Relaxed structures: F-43m GaP(100) on I4/mmm K2HgO2(001)

2 cells of GaP(100) on 2 of K2HgO2(001), with [001] along [1-10]; the film is strained by +0.3% and +0.3% in the plane and −0.3% along its normal. The learned potential PET-MAD placed the film on the substrate, for up to three pairs of terminations. DFT then relaxed up to 6 Å on each side of the interface, with the rest of the substrate held and the rest of the film rigid, and the same atoms of each slab alone.

The interface (14 Ga, 6 Hg, 12 K, 12 O and 14 P atoms), relaxed in r2SCAN+rVV10:
58
Lattice="3.856 3.856 0 -3.856 3.856 0 0 0 51.2" pbc="T T F"
K -1.921 1.931 6.627
K -1.921 5.787 6.627
O -3.848 3.859 7.048
O 0.008 3.859 7.048
Hg -3.852 3.859 9.023
Hg 0.004 3.859 9.023
O -0.005 3.855 10.993
O 3.851 3.855 10.993
K -1.928 1.928 11.379
K 1.928 1.928 11.379
K 0 0 13.618
K 0 3.856 13.618
O -1.928 1.928 14.009
O 1.928 1.928 14.009
Hg -1.928 1.928 15.995
Hg 1.928 1.928 15.995
O -1.928 1.928 17.982
O 1.928 1.928 17.982
K 0 0 18.373
K 0 3.856 18.373
K -1.928 1.928 20.612
K 1.928 1.928 20.612
O -3.852 3.855 20.808
O 0.001 3.857 21.336
Hg 3.841 3.862 22.777
Hg -0.014 3.865 23.3
O 3.819 3.872 24.709
O -0.029 3.872 25.331
K 1.899 1.941 25.42
K 1.9 5.8 25.42
Ga -0.027 3.873 27.312
P -0.028 1.74 28.03
P -0.028 6.007 28.028
Ga 1.9 1.946 29.442
Ga 1.9 5.802 29.442
P -1.956 3.874 30.802
P 1.899 3.874 30.802
Ga -0.029 3.874 32.154
Ga 3.828 3.875 32.153
P -0.029 1.947 33.511
P -0.029 5.803 33.511
Ga 1.899 1.947 34.865
Ga 1.899 5.803 34.865
P -1.957 3.875 36.219
P 1.899 3.875 36.219
Ga -0.029 3.875 37.573
Ga 3.827 3.875 37.573
P -0.029 1.947 38.927
P -0.029 5.803 38.927
Ga 1.899 1.951 40.282
Ga 1.9 5.808 40.277
P -1.958 3.875 41.625
P 1.899 3.882 41.624
Ga -0.028 3.881 43.003
Ga 3.826 3.881 43.005
P 0.216 1.954 44.447
P -0.277 5.809 44.445
Ga 1.897 5.806 44.584

The strained slab of F-43m GaP(100) alone (14 Ga and 14 P atoms), relaxed in r2SCAN+rVV10:
28
Lattice="3.856 3.856 0 -3.856 3.856 0 0 0 30.24" pbc="T T F"
Ga -0.03 3.879 6.692
P -0.03 1.704 6.88
P -0.03 6.053 6.879
Ga 1.899 1.951 8.328
Ga 1.898 5.807 8.327
P -1.958 3.878 9.702
P 1.898 3.879 9.702
Ga -0.03 3.879 11.056
Ga 3.826 3.879 11.055
P -0.032 1.951 12.409
P -0.032 5.807 12.409
Ga 1.896 1.951 13.763
Ga 1.896 5.807 13.763
P -1.96 3.879 15.118
P 1.896 3.879 15.118
Ga -0.032 3.879 16.472
Ga 3.824 3.879 16.472
P -0.032 1.951 17.826
P -0.032 5.807 17.826
Ga 1.896 1.955 19.18
Ga 1.897 5.812 19.176
P -1.961 3.879 20.524
P 1.896 3.887 20.523
Ga -0.031 3.885 21.902
Ga 3.824 3.885 21.904
P 0.213 1.958 23.346
P -0.28 5.813 23.344
Ga 1.895 5.811 23.483

The interface (14 Ga, 6 Hg, 12 K, 12 O and 14 P atoms), relaxed in r2SCAN+rVV10:
58
Lattice="3.856 3.856 0 -3.856 3.856 0 0 0 56" pbc="T T F"
K -1.921 1.931 7.568
K -1.921 5.787 7.568
O -3.848 3.859 7.989
O 0.008 3.859 7.989
Hg -3.852 3.859 9.963
Hg 0.004 3.859 9.963
O -0.005 3.855 11.934
O 3.851 3.855 11.934
K -1.928 1.928 12.32
K 1.928 1.928 12.32
K 0 0 14.559
K 0 3.856 14.559
O -1.928 1.928 14.95
O 1.928 1.928 14.95
Hg -1.928 1.928 16.936
Hg 1.928 1.928 16.936
O -1.928 1.928 18.923
O 1.928 1.928 18.923
K 0 0 19.314
K 0 3.856 19.314
K -1.928 1.928 21.553
K 1.928 1.928 21.553
O 0 7.71 21.891
O 0 3.858 22.001
Hg -0.005 0.006 23.98
Hg -0.005 3.91 23.968
O -0.01 3.962 25.951
K -1.888 1.992 26.478
K 1.872 1.993 26.48
O -0.008 0.543 27.735
P -0.007 7.192 28.853
Ga -2.374 3.754 30.632
Ga 2.362 3.753 30.631
P -1.925 5.679 31.889
P 1.917 5.679 31.888
Ga -0.004 1.843 33.257
Ga -0.004 5.634 33.271
P -0.004 3.738 34.644
P -0.004 7.599 34.597
Ga -1.932 3.743 35.978
Ga 1.924 3.743 35.978
P -1.932 5.671 37.332
P 1.924 5.671 37.332
Ga -0.004 1.815 38.686
Ga -0.004 5.671 38.686
P -0.004 3.743 40.04
P -0.004 7.599 40.04
Ga -1.932 3.743 41.394
Ga 1.924 3.743 41.394
P 1.921 5.67 42.729
P -1.935 5.671 42.754
Ga -0.032 1.819 44.095
Ga 0.019 5.675 44.091
P -0.009 3.747 45.47
P -0.006 7.602 45.465
Ga 1.923 3.278 46.737
Ga -1.937 4.215 46.743
P -1.974 5.678 48.43

The strained slab of F-43m GaP(100) alone (14 Ga and 14 P atoms), relaxed in r2SCAN+rVV10:
28
Lattice="3.856 3.856 0 -3.856 3.856 0 0 0 33.6" pbc="T T F"
P 0 7.631 7.047
Ga -2.416 3.801 8.734
Ga 2.416 3.801 8.734
P -1.931 5.729 10.013
P 1.93 5.729 10.014
Ga 0 1.889 11.39
Ga -0.001 5.709 11.386
P -0.001 3.8 12.749
P -0.001 7.654 12.736
Ga -1.929 3.8 14.095
Ga 1.927 3.8 14.095
P -1.929 5.728 15.449
P 1.927 5.728 15.449
Ga -0.001 1.872 16.803
Ga -0.001 5.728 16.803
P -0.001 3.8 18.158
P -0.001 7.656 18.158
Ga -1.929 3.8 19.512
Ga 1.927 3.8 19.512
P 1.923 5.728 20.846
P -1.933 5.729 20.871
Ga -0.029 1.877 22.212
Ga 0.022 5.733 22.209
P -0.006 3.805 23.587
P -0.003 7.659 23.582
Ga 1.926 3.335 24.855
Ga -1.934 4.272 24.861
P -1.971 5.736 26.547
